Relaxed surfaces of Co3Pt (P63/mmc)

Miller indices refer to the conventional cell with roughly a = 5.2 Å, c = 4.2 Å. A slab's termination, or an adsorbate's site, needn't be the most stable one. Unless it was free, the lattice is the bulk crystal's, which may come from another functional.

A (0001) slab (18 Co and 6 Pt atoms, net moment 35.5 μB), relaxed in RPBE:
24
Lattice="5.2657 0 0 -2.6328 4.5602 0 0 0 24.6694" pbc="T T F"
Pt 0 3.04 7.087
Co 1.26 0.727 7.18
Co 4.006 0.727 7.18
Co 2.633 3.105 7.18
Co 0 1.448 9.172
Pt 2.633 1.52 9.231
Co -1.378 3.836 9.172
Co 1.378 3.836 9.172
Co 1.243 0.717 11.298
Co 4.023 0.717 11.298
Pt 0 3.04 11.277
Co 2.633 3.125 11.298
Co 0 1.435 13.371
Pt 2.633 1.52 13.393
Co -1.39 3.843 13.371
Co 1.39 3.843 13.371
Pt 0 3.04 15.439
Co 1.254 0.724 15.497
Co 4.011 0.724 15.497
Co 2.633 3.112 15.497
Co 0 1.455 17.489
Co -1.373 3.833 17.489
Co 1.373 3.833 17.489
Pt 2.633 1.52 17.582

A (0001) slab with O added as an adsorbate (54 Co, 1 O and 18 Pt atoms, net moment 107.2 μB), relaxed in RPBE with the first 36 atoms held:
73
Lattice="0 9.1204 0 -7.8985 4.5602 0 0 0 24.6694" pbc="T T F"
Pt -5.266 3.04 5.837
Pt 0 3.04 5.837
Pt -2.633 7.6 5.837
Co -1.26 0.727 5.93
Co -2.633 3.105 5.93
Co -6.639 5.288 5.93
Co -3.893 5.288 5.93
Co -1.373 5.288 5.93
Co -5.266 7.665 5.93
Co 0 7.665 5.93
Co -6.526 9.848 5.93
Co -4.006 9.848 5.93
Co 0 1.448 7.922
Co -6.644 3.836 7.922
Co -3.887 3.836 7.922
Co -1.378 3.836 7.922
Co -2.633 6.009 7.922
Co -6.52 8.396 7.922
Co -4.011 8.396 7.922
Co -1.254 8.396 7.922
Co -5.266 10.569 7.922
Pt -2.633 1.52 7.981
Pt -5.266 6.08 7.981
Pt 0 6.08 7.981
Co -1.243 0.717 10.048
Pt -5.266 3.04 10.027
Pt 0 3.04 10.027
Co -2.633 3.125 10.048
Co -6.656 5.278 10.048
Co -3.876 5.278 10.048
Co -1.39 5.278 10.048
Pt -2.633 7.6 10.027
Co -5.266 7.685 10.048
Co 0 7.685 10.048
Co -6.508 9.838 10.048
Co -4.023 9.838 10.048
Co 0 1.436 12.132
Pt -2.631 1.519 12.14
Co -6.655 3.842 12.132
Co -3.879 3.84 12.115
Co -1.386 3.841 12.115
Co -2.633 5.999 12.115
Pt -5.268 6.079 12.14
Pt 0 6.083 12.14
Co -6.512 8.401 12.115
Co -4.019 8.401 12.115
Co -1.244 8.402 12.132
Co -5.265 10.56 12.115
Pt -5.271 3.043 14.196
Pt 0 3.034 14.196
Co -2.633 3.117 14.23
Co -3.882 5.282 14.23
Co -1.383 5.281 14.23
Pt -2.628 7.603 14.196
Co -5.265 7.677 14.23
Co -6.516 9.841 14.23
Co -4.016 9.842 14.23
Co -1.254 0.724 14.266
Co -6.645 5.284 14.266
Co 0 7.673 14.266
Co -3.895 3.843 16.231
Co -1.38 3.825 16.231
Co -2.623 6.012 16.231
Co -6.518 8.386 16.231
Co -4.003 8.403 16.231
Co -5.276 10.572 16.231
Pt -2.685 1.55 16.302
Co 0 1.535 16.324
Co -6.569 3.792 16.324
Pt 0 6.02 16.302
Pt -5.214 6.11 16.302
Co -1.33 8.353 16.324
O 0 0 17.413

A (0001) slab with O added as an adsorbate (54 Co, 1 O and 18 Pt atoms, net moment 107.3 μB), relaxed in RPBE with the first 36 atoms held:
73
Lattice="0 9.1204 0 -7.8985 4.5602 0 0 0 24.6694" pbc="T T F"
Pt -5.266 3.04 5.837
Pt 0 3.04 5.837
Pt -2.633 7.6 5.837
Co -1.26 0.727 5.93
Co -2.633 3.105 5.93
Co -6.639 5.288 5.93
Co -3.893 5.288 5.93
Co -1.373 5.288 5.93
Co -5.266 7.665 5.93
Co 0 7.665 5.93
Co -6.526 9.848 5.93
Co -4.006 9.848 5.93
Co 0 1.448 7.922
Co -6.644 3.836 7.922
Co -3.887 3.836 7.922
Co -1.378 3.836 7.922
Co -2.633 6.009 7.922
Co -6.52 8.396 7.922
Co -4.011 8.396 7.922
Co -1.254 8.396 7.922
Co -5.266 10.569 7.922
Pt -2.633 1.52 7.981
Pt -5.266 6.08 7.981
Pt 0 6.08 7.981
Co -1.243 0.717 10.048
Pt -5.266 3.04 10.027
Pt 0 3.04 10.027
Co -2.633 3.125 10.048
Co -6.656 5.278 10.048
Co -3.876 5.278 10.048
Co -1.39 5.278 10.048
Pt -2.633 7.6 10.027
Co -5.266 7.685 10.048
Co 0 7.685 10.048
Co -6.508 9.838 10.048
Co -4.023 9.838 10.048
Pt -2.631 1.519 12.144
Co -6.662 3.846 12.115
Co -3.87 3.846 12.115
Co -1.39 3.841 12.116
Co -7.897 5.996 12.116
Co -2.635 5.996 12.116
Pt -5.266 6.082 12.144
Pt -0.002 6.079 12.144
Co -6.51 8.404 12.116
Co -4.021 8.404 12.116
Co -1.242 8.401 12.116
Co -5.266 10.549 12.115
Co -1.239 0.715 14.233
Pt -5.266 3.04 14.15
Pt 0 3.04 14.182
Co -1.394 5.276 14.233
Pt -2.633 7.6 14.182
Co -5.266 7.69 14.233
Co -2.645 3.116 14.261
Co -6.642 5.272 14.261
Co -3.889 5.272 14.261
Co -6.51 9.852 14.261
Co -4.021 9.852 14.261
Co -7.887 12.237 14.261
Co -1.378 3.822 16.232
Co -7.886 6.016 16.232
Co -2.645 6.016 16.232
Co -6.533 8.403 16.232
Co -3.999 8.403 16.232
Co -1.255 8.382 16.232
Pt -2.574 1.486 16.304
Co -6.666 3.848 16.325
Co -3.866 3.848 16.325
Pt -0.059 6.046 16.304
Pt -5.266 6.148 16.304
Co -5.266 10.544 16.325
O -5.266 3.04 17.319
